Relaxed point defects in In4As3P (Pmm2)

Each is one defect in a periodic cell, named by the atoms that it adds and removes. Nearby atoms may have rearranged, and its site needn't be the most stable one. Unless it was free, the lattice is the bulk crystal's, which may come from another functional.

One interstitial Mn atom (As18In24MnP6, charge +3, atomic moments summing to 3.9 μB), loosely relaxed in r2SCAN+rVV10:
49
Lattice="0 8.5309 -6.0316 0 8.5309 6.0316 12.7926 0 0" pbc="T T T"
As 10.67 8.502 -4.553
As 2.146 8.523 -4.486
As 6.406 8.521 -4.488
In 10.656 10.708 -3.152
In 2.179 10.714 -3.056
In 6.315 10.717 -3.069
In 2.167 6.341 -3.031
In 6.361 6.343 -3.025
In 10.657 6.368 -3.03
As 0.051 2.169 -1.482
As 4.266 2.168 -1.506
As 8.485 2.175 -1.486
As 0.016 6.31 -1.536
As 4.27 6.344 -1.472
As 8.525 6.317 -1.526
As 4.263 10.703 -1.461
As 8.555 10.699 -1.487
As 12.772 10.695 -1.481
As 4.272 14.925 -1.474
In 0.033 0.017 -0.009
In 4.262 0.033 -0.008
In 8.504 0.022 -0.014
In 0.076 8.436 -0.043
In 8.441 8.445 -0.039
In 4.259 8.515 -0.037
Mn 10.646 10.71 0.03
In 4.261 4.242 0.092
In 0.026 4.261 0.091
In 8.505 4.261 0.093
In 4.266 12.828 0.072
In 0.1 12.9 0.064
In 8.428 12.908 0.058
P 2.138 4.269 1.533
P 6.4 4.273 1.528
P 10.666 4.287 1.476
As 2.16 8.524 1.526
As 6.376 8.531 1.528
As 10.672 8.565 1.502
P 10.667 12.734 1.462
P 2.166 12.797 1.523
P 6.376 12.801 1.522
In 10.664 6.304 3.017
In 2.166 6.351 2.996
In 6.358 6.354 2.993
In 2.141 10.71 2.978
In 6.377 10.717 2.982
In 10.66 10.719 3.144
As 0.022 6.42 4.502
As 8.52 6.424 4.495

One interstitial Mn atom (As18In24MnP6, charge +1, atomic moments summing to 3.8 μB), relaxed in r2SCAN+rVV10:
49
Lattice="0 8.5309 -6.0316 0 8.5309 6.0316 12.7926 0 0" pbc="T T T"
As 6.385 8.498 -4.566
As 10.696 8.501 -4.562
As 2.15 8.491 -4.506
In 6.373 6.332 -3.071
In 10.714 6.332 -3.077
In 2.145 10.692 -3.07
In 2.154 6.295 -3.03
In 6.345 10.629 -3.046
In 10.725 10.622 -3.027
As 8.547 6.397 -1.606
As 0.018 2.169 -1.498
As 4.285 2.163 -1.516
As 0.01 6.324 -1.51
As 4.289 6.316 -1.493
As 0.04 10.674 -1.511
As 4.251 10.672 -1.51
As 8.529 10.657 -1.511
As 0.045 14.881 -1.507
As 4.256 14.877 -1.505
As 8.559 14.899 -1.516
In 8.55 4.256 -0.146
In 0.053 8.495 -0.055
In 8.541 0.036 -0.006
In 4.253 8.494 -0.047
In 8.55 8.455 -0.008
In 4.307 4.226 0.116
In 0 4.251 0.114
In 0.023 12.775 0.053
In 4.275 12.771 0.055
In 8.546 12.778 0.109
P 2.151 4.245 1.505
P 10.551 4.247 1.514
P 6.548 4.265 1.519
As 2.15 8.526 1.519
As 6.397 8.531 1.468
As 10.704 8.538 1.465
P 2.148 12.776 1.483
P 6.398 12.779 1.485
P 10.694 12.777 1.485
Mn 8.554 4.246 2.908
In 2.152 6.328 2.965
In 6.359 6.413 3.004
In 10.749 6.409 2.984
In 2.146 10.72 2.991
In 6.384 10.696 2.959
In 10.717 10.699 2.968
As 8.546 10.638 4.436
In 0.049 8.525 5.987
In 4.244 8.527 5.978

One interstitial Mn atom (As18In24MnP6, charge -1, atomic moments summing to 3.6 μB), loosely relaxed in r2SCAN+rVV10:
49
Lattice="0 8.5309 -6.0316 0 8.5309 6.0316 12.7926 0 0" pbc="T T T"
In 4.334 8.528 -6.03
As 10.85 8.452 -4.504
As 6.469 8.616 -4.498
As 2.25 8.56 -4.447
In 9.702 10.739 -3.745
In 2.146 6.332 -3.054
In 10.785 6.326 -3.003
In 6.427 6.378 -3.019
In 1.938 10.707 -2.918
In 6.302 10.724 -2.709
As 12.431 10.686 -1.674
As 4.331 2.159 -1.494
As 4.282 6.341 -1.497
As 0.085 6.397 -1.452
As 8.59 6.461 -1.54
As 8.591 14.8 -1.506
As 4.305 14.889 -1.483
As 0.081 2.159 -1.437
As 4.091 10.666 -1.388
As 0.114 14.854 -1.406
As 8.542 10.682 -1.342
In 0.019 8.653 -0.073
In 4.233 8.471 0.034
In 0.022 12.636 0.036
In 8.751 16.944 -0.038
In 0.167 17.03 0.018
In 0.14 4.299 0.097
In 4.268 4.25 0.115
In 8.801 4.442 0.076
In 8.578 8.525 0.104
In 4.26 12.807 0.123
In 8.584 12.782 0.189
Mn 7.429 2.308 0.697
P 10.885 4.388 1.546
As 2.103 8.517 1.549
As 6.386 8.468 1.535
P 2.129 12.761 1.529
P 6.403 12.824 1.538
P 2.194 4.22 1.575
P 6.346 4.184 1.577
As 10.743 8.514 1.573
P 10.733 12.785 1.57
In 2.159 6.324 3.007
In 6.443 6.301 3.019
In 2.187 10.694 3.026
In 6.437 10.693 2.95
In 10.776 10.699 3.02
In 10.804 6.375 3.088
As 8.576 10.657 4.465

One interstitial Mn atom (As18In24MnP6, charge -3), loosely relaxed in r2SCAN+rVV10:
49
Lattice="0 8.5309 -6.0316 0 8.5309 6.0316 12.7926 0 0" pbc="T T T"
As 6.263 8.371 -4.5
As 2.167 8.474 -4.536
As 10.767 8.564 -4.531
In 6.072 10.721 -3.226
In 10.738 6.373 -3.132
In 6.322 6.225 -3.024
In 2.158 6.312 -2.984
In 2.186 10.656 -3.033
In 11 10.542 -2.808
As 8.569 6.53 -1.679
As 8.629 10.965 -1.738
As 4.367 14.755 -1.619
As 12.786 2.165 -1.519
As 12.777 6.237 -1.484
As 0.007 14.873 -1.536
As 4.233 6.158 -1.405
As 4.247 10.588 -1.396
As 0.259 10.596 -1.277
As 8.611 15.362 -1.163
In 8.657 4.325 -0.329
In 8.411 8.762 -0.242
In 4.276 8.358 0.024
In 8.609 12.976 -0.037
In 0.038 8.351 0.052
In 0.049 12.823 0.101
In 4.304 12.76 0.083
In 12.361 4.19 0.238
In 4.168 4.039 0.319
In 8.455 1.212 0.84
P 6.526 4.576 1.23
As 10.575 8.441 1.365
P 1.868 4.167 1.489
As 6.438 8.465 1.501
P 6.456 12.742 1.455
P 2.183 12.781 1.534
P 10.706 12.779 1.485
As 2.155 8.423 1.596
P 10.284 4.104 1.906
Mn 8.131 3.489 2.088
In 10.75 10.596 2.838
In 6.431 10.665 2.917
In 2.159 6.194 3.003
In 2.164 10.679 3.016
In 6.743 6.309 3.113
In 10.506 6.362 3.098
As 8.62 10.613 4.327
As 4.319 10.634 4.511
In 4.274 8.383 5.902
In 0.056 8.508 5.963

One interstitial Mn atom (As18In24MnP6, charge -2, atomic moments summing to 2.8 μB), loosely relaxed in r2SCAN+rVV10:
49
Lattice="0 8.5309 -6.0316 0 8.5309 6.0316 12.7926 0 0" pbc="T T T"
In 0.145 8.514 -6.015
As 10.858 8.44 -4.473
As 2.241 8.578 -4.472
As 6.399 8.566 -4.532
In 9.665 10.732 -3.745
In 2.128 6.351 -3.088
In 10.802 6.323 -2.97
In 6.423 6.39 -3.021
In 2.022 10.709 -2.895
In 6.519 10.731 -2.756
As 12.491 10.684 -1.678
As 4.299 2.162 -1.514
As 8.465 2.164 -1.51
As 4.253 6.369 -1.535
As 8.591 6.449 -1.534
As 4.241 10.683 -1.461
As 8.584 14.842 -1.49
As 4.297 14.87 -1.524
As 0.035 2.164 -1.449
As 0.105 6.389 -1.427
As 0.133 14.856 -1.395
As 8.667 10.685 -1.238
In 0.005 8.655 -0.056
In 4.26 8.502 -0.002
In 0.017 12.631 0.05
In 8.709 16.968 0.047
In 0.122 4.28 0.12
In 4.249 4.283 0.058
In 8.755 4.429 0.102
In 8.581 8.495 0.141
In 4.263 12.799 0.095
In 8.595 12.829 0.217
Mn 7.414 2.246 0.784
P 6.366 4.215 1.412
As 6.376 8.441 1.548
As 2.12 8.527 1.523
P 2.134 12.755 1.519
P 6.39 12.836 1.53
P 2.197 4.209 1.561
P 10.861 4.392 1.559
As 10.745 8.509 1.616
P 10.737 12.786 1.605
In 6.403 10.696 2.919
In 6.449 6.222 2.986
In 2.155 6.322 2.977
In 2.154 10.692 3.025
In 10.808 6.365 3.12
In 10.665 10.699 3.076
In 4.311 8.509 5.984

One interstitial Mn atom (As18In24MnP6, atomic moments summing to 3.2 μB), loosely relaxed in r2SCAN+rVV10:
49
Lattice="0 8.5309 -6.0316 0 8.5309 6.0316 12.7926 0 0" pbc="T T T"
As 6.404 8.491 -4.579
As 10.695 8.483 -4.567
As 2.169 8.492 -4.506
In 6.379 6.333 -3.07
In 10.716 6.327 -3.074
In 6.345 10.629 -3.075
In 10.726 10.618 -3.061
In 2.16 10.689 -3.056
In 2.162 6.301 -3.025
As 8.552 6.392 -1.602
As 0.01 2.182 -1.485
As 4.276 2.173 -1.501
As 0.014 6.328 -1.506
As 4.294 6.308 -1.481
As 0.035 10.677 -1.52
As 4.266 10.663 -1.496
As 8.535 10.708 -1.538
As 8.564 14.842 -1.523
As 0.027 14.893 -1.499
As 4.272 14.872 -1.524
In 8.538 4.253 -0.126
In 0.041 8.506 -0.054
In 8.536 8.496 -0.051
In 4.242 8.485 -0.032
In 12.774 4.266 0.142
In 0.029 12.775 0.053
In 4.277 12.778 0.056
In 8.548 12.772 0.146
In 4.31 4.228 0.157
P 2.139 4.244 1.521
P 10.54 4.231 1.518
P 6.551 4.254 1.526
As 2.133 8.521 1.527
As 6.396 8.547 1.461
As 10.687 8.538 1.455
P 2.152 12.78 1.491
P 6.393 12.772 1.492
P 10.707 12.777 1.486
Mn 8.555 4.27 2.904
In 2.139 6.325 2.981
In 6.383 6.413 2.972
In 10.743 6.397 2.954
In 2.138 10.719 2.999
In 6.368 10.696 2.966
In 10.715 10.695 2.963
As 8.539 10.648 4.43
In 0.056 8.537 6.002
In 4.26 8.516 5.972
In 8.556 8.537 5.98

One interstitial Mn atom (As18In24MnP6, charge +2, atomic moments summing to 4.5 μB), loosely relaxed in r2SCAN+rVV10:
49
Lattice="0 8.5309 -6.0316 0 8.5309 6.0316 12.7926 0 0" pbc="T T T"
As 10.662 8.5 -4.551
As 2.14 8.524 -4.497
As 6.395 8.525 -4.496
In 2.196 10.713 -3.062
In 6.337 10.715 -3.063
In 10.663 10.705 -3.145
In 2.164 6.345 -3.028
In 6.365 6.347 -3.025
In 10.659 6.365 -3.021
As 0.046 2.169 -1.485
As 4.265 2.168 -1.509
As 8.486 2.173 -1.487
As 0.011 6.321 -1.531
As 4.263 6.349 -1.477
As 8.517 6.323 -1.527
As 4.266 10.701 -1.467
As 8.545 10.695 -1.494
As 12.778 10.692 -1.494
As 4.265 14.924 -1.481
In 0.028 0.015 -0.005
In 4.268 0.027 -0.008
In 8.505 0.018 -0.008
In 0.076 8.443 -0.029
In 8.453 8.446 -0.025
In 4.264 8.516 -0.029
Mn 10.657 10.723 0.038
In 4.264 4.244 0.087
In 0.024 4.26 0.088
In 8.506 4.261 0.09
In 4.267 12.823 0.067
In 0.101 12.89 0.058
In 8.433 12.896 0.057
P 2.134 4.272 1.526
P 6.395 4.273 1.525
P 10.662 4.286 1.477
As 2.155 8.53 1.525
As 6.372 8.533 1.526
As 10.662 8.555 1.503
P 10.663 12.75 1.47
P 2.163 12.801 1.522
P 6.372 12.804 1.521
In 10.664 6.299 3.027
In 2.167 6.351 2.996
In 6.362 6.352 2.995
In 2.148 10.713 2.984
In 6.383 10.717 2.984
In 10.663 10.712 3.139
As 0.019 6.418 4.501
As 8.513 6.42 4.497
